Relaxed structures from a DFT study of the etch step (*O)3Si(OH) + HF(g) + HF(g) → (*O)3SiF + HF(g) + H2O(g) (HF replacing OH, with a second HF as the proton's relay) on amorphous SiO2 with 4.1 OH per nm²

They can include metastable forms and reference structures, such as a clean host or a free molecule. Learned potentials proposed many of the starting structures, and made any amorphous part.

A slab (F2H14O60Si29), relaxed in r2SCAN+rVV10 with the first 34 atoms held:
105
Lattice="12.0481 0 0 -0.1842 12.0409 0 0 0 25" pbc="T T F"
H 6.495 8.504 6
H 1.397 2.37 6.221
H 5.891 4.253 6.189
H 11.44 11.547 6.235
O 0.269 11.591 6.618
O 0.771 2.226 6.933
O 8.161 3.645 7.092
H 10.633 4.226 7.212
Si 6.606 3.958 7.436
Si 6.571 8.685 7.449
Si 0.771 0.764 7.654
O 7.192 10.182 7.744
H 2.94 4.14 7.884
Si 9.444 3.98 8.027
O 5.941 2.668 8.148
O 7.549 7.546 8.092
O 5.076 8.57 8.086
O 2.237 0.405 8.21
O 6.488 5.182 8.481
O 9.145 0.083 8.704
O 11.695 0.874 8.784
O 9.067 5.368 8.81
O 3.884 10.753 8.875
O 9.703 2.679 8.951
Si 7.654 6.183 8.968
Si 7.948 10.878 9.001
Si 3.326 0.06 9.347
Si 10.2 1.178 9.301
Si 4.285 9.267 9.312
O 8.806 9.659 9.647
O 2.968 8.441 9.835
O 6.863 11.426 10.101
O 5.329 9.28 10.562
O 2.308 11.819 10.685
Si 3.016 4.296 9.333
O 3 5.891 9.475
O 4.471 1.166 9.662
Si 5.366 2.516 9.669
O 4.39 3.752 9.986
O 1.815 3.583 10.159
O 7.312 6.414 10.534
Si 2.843 7.025 10.584
O 6.53 2.623 10.815
O 10.355 1.089 10.9
Si 9.204 9.464 11.21
O 1.406 6.789 11.306
O 10.701 9.961 11.48
O 11.737 3.275 11.551
O 4.13 7.037 11.586
Si 1.305 3.306 11.674
O 8.998 7.951 11.704
Si 7.118 11.489 11.705
O 9.058 3.181 11.762
Si 10.465 2.355 11.914
Si 4.96 8.408 11.915
O 7.975 0.862 12.041
Si 7.628 2.436 11.996
Si 7.649 7.084 11.958
Si 2.011 0.276 12.144
O 8.19 10.36 12.097
O 1.947 1.909 12.224
O 0.338 11.765 12.363
O 6.41 8.008 12.484
O 1.701 4.565 12.651
O 5.88 11.341 12.738
Si 1.185 6.113 12.772
Si 11.443 10.541 12.792
O 3.984 9.27 12.863
O 7.921 6.054 13.168
O 0.258 9.292 13.346
O 2.768 11.625 13.27
O 10.728 1.812 13.401
O 11.727 6.112 13.396
O 7.183 2.763 13.526
O 1.977 7.16 13.742
O 10.36 11.181 13.835
Si 3.377 10.287 13.968
Si 1.187 8.45 14.382
Si 5.968 11.293 14.388
Si 10.38 0.644 14.468
H 8.039 10.437 14.548
Si 8.224 6.511 14.712
O 9.695 7.221 14.716
Si 7.472 1.83 14.84
O 8.827 0.933 14.854
Si 11.182 6.623 14.862
O 2.297 9.499 14.891
O 7.144 10.275 14.869
O 4.58 10.714 14.944
O 6.29 0.747 14.971
H 7.039 8.404 15.131
O 7.1 7.458 15.339
O 0.15 7.768 15.433
O 8.322 5.165 15.635
O 11.374 0.669 15.721
H 7.61 3.787 15.913
O 10.992 5.394 15.905
H 9.235 5.047 15.967
O 7.48 2.819 16.134
H 11.487 1.475 16.247
H 11.622 4.728 16.197
F 11.385 2.99 17.131
H 8.414 2.663 17.22
H 10.489 2.89 17.495
F 9.116 2.661 17.929

A slab (F2H14O60Si29), relaxed in r2SCAN+rVV10 with the first 34 atoms held:
105
Lattice="12.0481 0 0 -0.1842 12.0409 0 0 0 25" pbc="T T F"
H 6.495 8.504 6
H 1.397 2.37 6.221
H 5.891 4.253 6.189
H 11.44 11.547 6.235
O 0.269 11.591 6.618
O 0.771 2.226 6.933
O 8.161 3.645 7.092
H 10.633 4.226 7.212
Si 6.606 3.958 7.436
Si 6.571 8.685 7.449
Si 0.771 0.764 7.654
O 7.192 10.182 7.744
H 2.94 4.14 7.884
Si 9.444 3.98 8.027
O 5.941 2.668 8.148
O 7.549 7.546 8.092
O 5.076 8.57 8.086
O 2.237 0.405 8.21
O 6.488 5.182 8.481
O 9.145 0.083 8.704
O 11.695 0.874 8.784
O 9.067 5.368 8.81
O 3.884 10.753 8.875
O 9.703 2.679 8.951
Si 7.654 6.183 8.968
Si 7.948 10.878 9.001
Si 3.326 0.06 9.347
Si 10.2 1.178 9.301
Si 4.285 9.267 9.312
O 8.806 9.659 9.647
O 2.968 8.441 9.835
O 6.863 11.426 10.101
O 5.329 9.28 10.562
O 2.308 11.819 10.685
Si 3.007 4.294 9.332
O 3.006 5.89 9.466
O 4.474 1.164 9.662
Si 5.362 2.518 9.668
O 4.38 3.747 9.987
O 1.803 3.587 10.158
O 7.309 6.421 10.531
Si 2.849 7.022 10.577
O 6.528 2.639 10.809
O 10.344 1.084 10.901
Si 9.203 9.47 11.213
O 1.412 6.791 11.291
O 10.696 9.972 11.487
O 11.732 3.253 11.565
O 4.136 7.033 11.579
Si 1.299 3.303 11.676
O 8.995 7.957 11.707
Si 7.111 11.487 11.707
O 9.054 3.175 11.786
Si 10.458 2.339 11.928
Si 4.959 8.406 11.914
O 7.957 0.867 12.03
Si 7.616 2.44 11.995
Si 7.648 7.088 11.956
Si 2.012 0.278 12.142
O 8.192 10.368 12.103
O 1.957 1.91 12.222
O 0.336 11.775 12.351
O 6.408 8.007 12.491
O 1.687 4.568 12.645
O 5.878 11.333 12.746
Si 1.173 6.115 12.753
Si 11.458 10.542 12.792
O 3.976 9.263 12.86
O 7.924 6.044 13.152
O 11.697 6.159 13.323
O 0.28 9.291 13.324
O 2.758 11.615 13.271
O 10.714 1.783 13.413
O 7.147 2.754 13.524
O 1.967 7.145 13.739
O 10.412 11.172 13.876
Si 3.363 10.274 13.967
Si 1.181 8.437 14.374
Si 5.947 11.28 14.398
Si 10.336 0.629 14.482
H 8.01 10.42 14.591
Si 8.241 6.464 14.701
O 9.694 7.203 14.712
O 8.757 0.859 14.782
Si 7.436 1.801 14.82
Si 11.189 6.607 14.82
O 2.29 9.482 14.895
O 7.11 10.257 14.895
O 4.56 10.699 14.948
O 6.238 0.742 14.978
H 7.004 8.301 15.174
O 7.101 7.359 15.376
O 0.129 7.766 15.417
O 8.397 5.09 15.58
H 9.343 4.901 15.745
O 11.165 5.255 15.718
O 11.207 0.742 15.825
H 7.658 3.738 15.919
O 7.549 2.766 16.134
H 10.888 1.342 16.51
H 11.247 5.234 16.688
H 8.69 2.564 16.965
F 9.568 2.492 17.454
H 10.278 3.788 18.039
F 10.749 4.586 18.241

A slab (F2H14O60Si29), relaxed in r2SCAN+rVV10 with the first 34 atoms held:
105
Lattice="12.0481 0 0 -0.1842 12.0409 0 0 0 25" pbc="T T F"
H 6.495 8.504 6
H 1.397 2.37 6.221
H 5.891 4.253 6.189
H 11.44 11.547 6.235
O 0.269 11.591 6.618
O 0.771 2.226 6.933
O 8.161 3.645 7.092
H 10.633 4.226 7.212
Si 6.606 3.958 7.436
Si 6.571 8.685 7.449
Si 0.771 0.764 7.654
O 7.192 10.182 7.744
H 2.94 4.14 7.884
Si 9.444 3.98 8.027
O 5.941 2.668 8.148
O 7.549 7.546 8.092
O 5.076 8.57 8.086
O 2.237 0.405 8.21
O 6.488 5.182 8.481
O 9.145 0.083 8.704
O 11.695 0.874 8.784
O 9.067 5.368 8.81
O 3.884 10.753 8.875
O 9.703 2.679 8.951
Si 7.654 6.183 8.968
Si 7.948 10.878 9.001
Si 3.326 0.06 9.347
Si 10.2 1.178 9.301
Si 4.285 9.267 9.312
O 8.806 9.659 9.647
O 2.968 8.441 9.835
O 6.863 11.426 10.101
O 5.329 9.28 10.562
O 2.308 11.819 10.685
Si 3.015 4.296 9.333
O 3 5.891 9.473
O 4.471 1.166 9.661
Si 5.366 2.516 9.669
O 4.39 3.752 9.986
O 1.815 3.584 10.159
O 7.313 6.415 10.534
Si 2.844 7.024 10.583
O 6.53 2.623 10.814
O 10.353 1.089 10.9
Si 9.204 9.465 11.211
O 1.406 6.789 11.304
O 10.7 9.963 11.481
O 11.736 3.273 11.551
O 4.13 7.036 11.585
Si 1.304 3.306 11.674
O 8.998 7.951 11.705
Si 7.117 11.488 11.705
O 9.057 3.18 11.762
Si 10.464 2.354 11.915
Si 4.96 8.407 11.914
O 7.972 0.862 12.043
Si 7.627 2.436 11.996
Si 7.649 7.084 11.959
Si 2.011 0.276 12.144
O 8.19 10.36 12.097
O 1.948 1.909 12.224
O 0.338 11.766 12.363
O 6.41 8.007 12.485
O 1.7 4.565 12.651
O 5.879 11.337 12.737
Si 1.185 6.113 12.771
Si 11.442 10.543 12.794
O 3.982 9.268 12.862
O 7.922 6.052 13.167
O 0.256 9.293 13.348
O 2.769 11.624 13.269
O 10.727 1.812 13.401
O 11.726 6.114 13.393
O 7.179 2.764 13.525
O 1.976 7.161 13.741
O 10.36 11.184 13.837
Si 3.377 10.286 13.967
Si 1.186 8.45 14.381
Si 5.967 11.289 14.387
Si 10.376 0.647 14.471
H 8.04 10.437 14.555
Si 8.225 6.504 14.712
O 9.696 7.216 14.718
Si 7.466 1.83 14.84
O 8.823 0.937 14.855
Si 11.183 6.622 14.861
O 2.296 9.498 14.891
O 7.143 10.272 14.87
O 4.58 10.71 14.943
O 6.286 0.744 14.968
H 7.037 8.394 15.134
O 7.101 7.449 15.343
O 0.15 7.767 15.433
O 8.328 5.156 15.631
O 11.367 0.674 15.727
H 7.607 3.784 15.917
O 10.996 5.389 15.901
H 9.242 5.034 15.958
O 7.462 2.817 16.135
H 11.635 4.737 16.205
H 11.453 1.472 16.27
H 8.363 2.635 17.246
F 11.312 2.966 17.169
H 10.419 2.853 17.538
F 9.049 2.609 17.97

A slab (FH11O59Si29), relaxed in r2SCAN+rVV10 with the first 34 atoms held:
100
Lattice="12.0481 0 0 -0.1842 12.0409 0 0 0 25" pbc="T T F"
H 6.495 8.504 6
H 1.397 2.37 6.221
H 5.891 4.253 6.189
H 11.44 11.547 6.235
O 0.269 11.591 6.618
O 0.771 2.226 6.933
O 8.161 3.645 7.092
H 10.633 4.226 7.212
Si 6.606 3.958 7.436
Si 6.571 8.685 7.449
Si 0.771 0.764 7.654
O 7.192 10.182 7.744
H 2.94 4.14 7.884
Si 9.444 3.98 8.027
O 5.941 2.668 8.148
O 7.549 7.546 8.092
O 5.076 8.57 8.086
O 2.237 0.405 8.21
O 6.488 5.182 8.481
O 9.145 0.083 8.704
O 11.695 0.874 8.784
O 9.067 5.368 8.81
O 3.884 10.753 8.875
O 9.703 2.679 8.951
Si 7.654 6.183 8.968
Si 7.948 10.878 9.001
Si 3.326 0.06 9.347
Si 10.2 1.178 9.301
Si 4.285 9.267 9.312
O 8.806 9.659 9.647
O 2.968 8.441 9.835
O 6.863 11.426 10.101
O 5.329 9.28 10.562
O 2.308 11.819 10.685
Si 3.015 4.295 9.33
O 3.007 5.891 9.457
O 4.472 1.165 9.661
Si 5.367 2.516 9.673
O 4.387 3.75 9.987
O 1.811 3.586 10.154
O 7.315 6.436 10.526
Si 2.851 7.019 10.572
O 6.52 2.618 10.83
O 10.334 1.092 10.904
Si 9.203 9.473 11.211
O 1.409 6.781 11.279
O 11.728 3.267 11.539
O 10.686 10.005 11.487
O 4.141 7.022 11.569
Si 1.297 3.304 11.667
O 9.008 7.964 11.714
Si 7.102 11.479 11.704
O 9.033 3.169 11.793
Si 10.449 2.36 11.916
Si 4.964 8.395 11.91
Si 7.6 2.431 12.032
Si 7.662 7.085 11.958
Si 2.012 0.278 12.143
O 7.939 0.852 12.074
O 8.188 10.363 12.104
O 1.952 1.911 12.22
O 0.332 11.789 12.371
O 6.413 7.997 12.492
O 1.688 4.563 12.644
Si 1.168 6.112 12.744
O 5.855 11.275 12.712
O 3.958 9.24 12.847
Si 11.431 10.571 12.803
O 7.958 6.019 13.116
O 11.706 6.123 13.345
O 0.236 9.312 13.34
O 2.762 11.609 13.269
O 10.735 1.823 13.402
O 7.135 2.745 13.559
O 1.952 7.16 13.721
O 10.37 11.213 13.878
Si 3.357 10.256 13.956
Si 1.15 8.439 14.364
H 7.98 10.283 14.355
Si 5.954 11.218 14.361
Si 10.349 0.693 14.477
Si 8.23 6.31 14.703
O 9.691 7.036 14.821
O 7.145 10.214 14.835
O 6.258 0.675 14.92
O 8.805 0.971 14.873
Si 7.409 1.795 14.858
Si 11.211 6.528 14.869
O 2.265 9.485 14.882
O 4.567 10.651 14.937
H 7.095 8.208 15.226
O 8.244 4.846 15.365
O 7.122 7.255 15.39
O 0.111 7.762 15.405
O 11.337 0.919 15.737
H 0.01 4.693 15.886
O 11.288 5.263 15.872
F 7.281 2.601 16.197
H 8.252 4.741 16.316
H 11.38 0.254 16.425

A slab (FH11O59Si29), relaxed in r2SCAN+rVV10 with the first 34 atoms held:
100
Lattice="12.0481 0 0 -0.1842 12.0409 0 0 0 25" pbc="T T F"
H 6.495 8.504 6
H 1.397 2.37 6.221
H 5.891 4.253 6.189
H 11.44 11.547 6.235
O 0.269 11.591 6.618
O 0.771 2.226 6.933
O 8.161 3.645 7.092
H 10.633 4.226 7.212
Si 6.606 3.958 7.436
Si 6.571 8.685 7.449
Si 0.771 0.764 7.654
O 7.192 10.182 7.744
H 2.94 4.14 7.884
Si 9.444 3.98 8.027
O 5.941 2.668 8.148
O 7.549 7.546 8.092
O 5.076 8.57 8.086
O 2.237 0.405 8.21
O 6.488 5.182 8.481
O 9.145 0.083 8.704
O 11.695 0.874 8.784
O 9.067 5.368 8.81
O 3.884 10.753 8.875
O 9.703 2.679 8.951
Si 7.654 6.183 8.968
Si 7.948 10.878 9.001
Si 3.326 0.06 9.347
Si 10.2 1.178 9.301
Si 4.285 9.267 9.312
O 8.806 9.659 9.647
O 2.968 8.441 9.835
O 6.863 11.426 10.101
O 5.329 9.28 10.562
O 2.308 11.819 10.685
Si 3.015 4.297 9.33
O 3.024 5.893 9.458
O 4.471 1.162 9.657
Si 5.361 2.512 9.662
O 4.382 3.743 9.99
O 1.803 3.604 10.156
O 7.303 6.46 10.515
Si 2.857 7.021 10.57
O 6.536 2.611 10.786
O 10.342 1.097 10.903
Si 9.181 9.473 11.22
O 1.41 6.788 11.269
O 11.726 3.279 11.548
O 10.658 10.017 11.502
O 4.134 7.033 11.582
Si 1.294 3.316 11.669
O 8.998 7.963 11.741
Si 7.09 11.497 11.707
O 9.035 3.175 11.767
Si 10.448 2.366 11.918
Si 4.976 8.396 11.921
Si 7.6 2.44 11.995
Si 7.666 7.06 11.963
Si 2 0.287 12.136
O 7.952 0.863 12.07
O 8.148 10.351 12.107
O 1.953 1.922 12.213
O 0.315 11.812 12.354
O 6.408 7.945 12.527
O 1.688 4.579 12.646
Si 1.167 6.127 12.732
O 5.838 11.336 12.715
Si 11.401 10.613 12.806
O 3.996 9.252 12.876
O 7.984 5.903 13.023
O 11.699 6.149 13.32
O 2.742 11.61 13.258
O 10.732 1.828 13.404
O 0.214 9.359 13.356
O 7.061 2.798 13.481
O 1.93 7.185 13.719
O 10.332 11.262 13.862
Si 3.367 10.282 13.961
H 7.909 10.248 14.294
Si 1.138 8.479 14.355
Si 5.941 11.313 14.372
Si 10.284 0.721 14.489
Si 8.475 5.732 14.56
O 9.103 4.244 14.731
Si 7.358 1.916 14.824
O 6.217 0.783 14.914
O 8.761 1.103 14.881
Si 11.251 6.524 14.86
O 9.672 6.818 14.854
O 2.275 9.494 14.879
O 7.142 10.354 14.866
O 4.552 10.734 14.944
H 9.864 4.194 15.325
O 0.088 7.791 15.395
O 7.255 5.954 15.59
H 6.781 6.788 15.571
O 11.226 0.773 15.803
O 11.483 5.242 15.849
F 7.195 2.811 16.099
H 0.305 5.098 16.227
H 10.967 1.339 16.53
